Relaxed point defects in Hf9N10 (P-1)

Each is one defect in a periodic cell, named by the atoms that it adds and removes. Nearby atoms may have rearranged, and its site needn't be the most stable one. Unless it was free, the lattice is the bulk crystal's, which may come from another functional.

One interstitial He atom (HeHf36N40), relaxed in r2SCAN with the lattice free:
77
Lattice="5.5343 -4.9994 6.8075 5.523 4.9942 -6.8012 3.6863 7.2035 6.7974" pbc="T T T"
N 6.476 4.712 -4.641
Hf 4.568 3.639 -4.119
N 2.755 2.497 -3.378
N 8.284 2.494 -3.377
Hf 7.377 4.453 -2.585
N 5.526 3.335 -2.051
N 6.396 6.38 -2.135
Hf 3.809 2.15 -1.297
Hf 9.339 2.147 -1.294
Hf 4.619 5.282 -1.28
N 7.449 1.147 -0.696
N 1.919 1.151 -0.699
N 8.358 4.059 -0.689
N 9.303 7.257 -0.705
Hf 6.441 3.042 0.023
He 7.363 6.097 0.021
Hf 8.284 9.152 0.019
N 4.534 2.017 0.729
N 10.063 2.016 0.732
N 5.422 4.937 0.748
N 6.367 8.135 0.731
Hf 2.732 0.813 1.319
Hf 8.259 0.809 1.324
Hf 3.544 3.945 1.339
Hf 9.08 3.938 1.346
Hf 10.106 6.912 1.322
N 1.828 2.76 2.093
N 7.359 2.758 2.097
N 9.199 8.859 2.093
N 6.481 -0.282 2.165
N 8.33 5.814 2.177
Hf 5.508 1.636 2.626
Hf 11.038 1.632 2.629
Hf 7.349 7.741 2.627
Hf 4.574 -1.356 2.685
Hf 6.412 4.74 2.687
Hf 11.943 4.741 2.685
N 3.681 0.549 3.424
N 9.208 0.547 3.426
N 4.601 3.6 3.422
N 10.13 3.597 3.425
N 11.051 6.648 3.424
N 5.521 6.651 3.42
Hf 7.382 -0.54 4.223
Hf 2.791 2.459 4.157
Hf 8.316 2.454 4.165
Hf 3.694 5.563 4.217
Hf 9.222 5.563 4.221
Hf 10.157 8.555 4.161
N 6.41 1.381 4.686
N 8.249 7.482 4.684
N 5.533 -1.662 4.753
N 7.374 4.44 4.75
N 12.901 4.437 4.753
Hf 4.636 0.286 5.525
Hf 5.658 3.255 5.504
Hf 11.18 3.256 5.503
Hf 6.47 6.387 5.524
Hf 12.001 6.385 5.525
N 8.354 -0.922 6.121
N 9.294 2.253 6.105
N 4.668 5.183 6.114
N 10.196 5.179 6.118
Hf 6.449 -1.95 6.826
Hf 8.288 4.151 6.825
N 5.443 -0.052 7.546
N 6.382 3.122 7.53
N 7.283 6.049 7.543
N 12.811 6.047 7.546
Hf 10.1 1.914 8.125
Hf 5.393 5.05 8.141
Hf 10.92 5.048 8.144
N 9.204 3.863 8.898
N 8.326 0.82 8.965
Hf 7.355 2.741 9.428
Hf 10.163 3.557 10.966
N 8.256 2.483 11.486
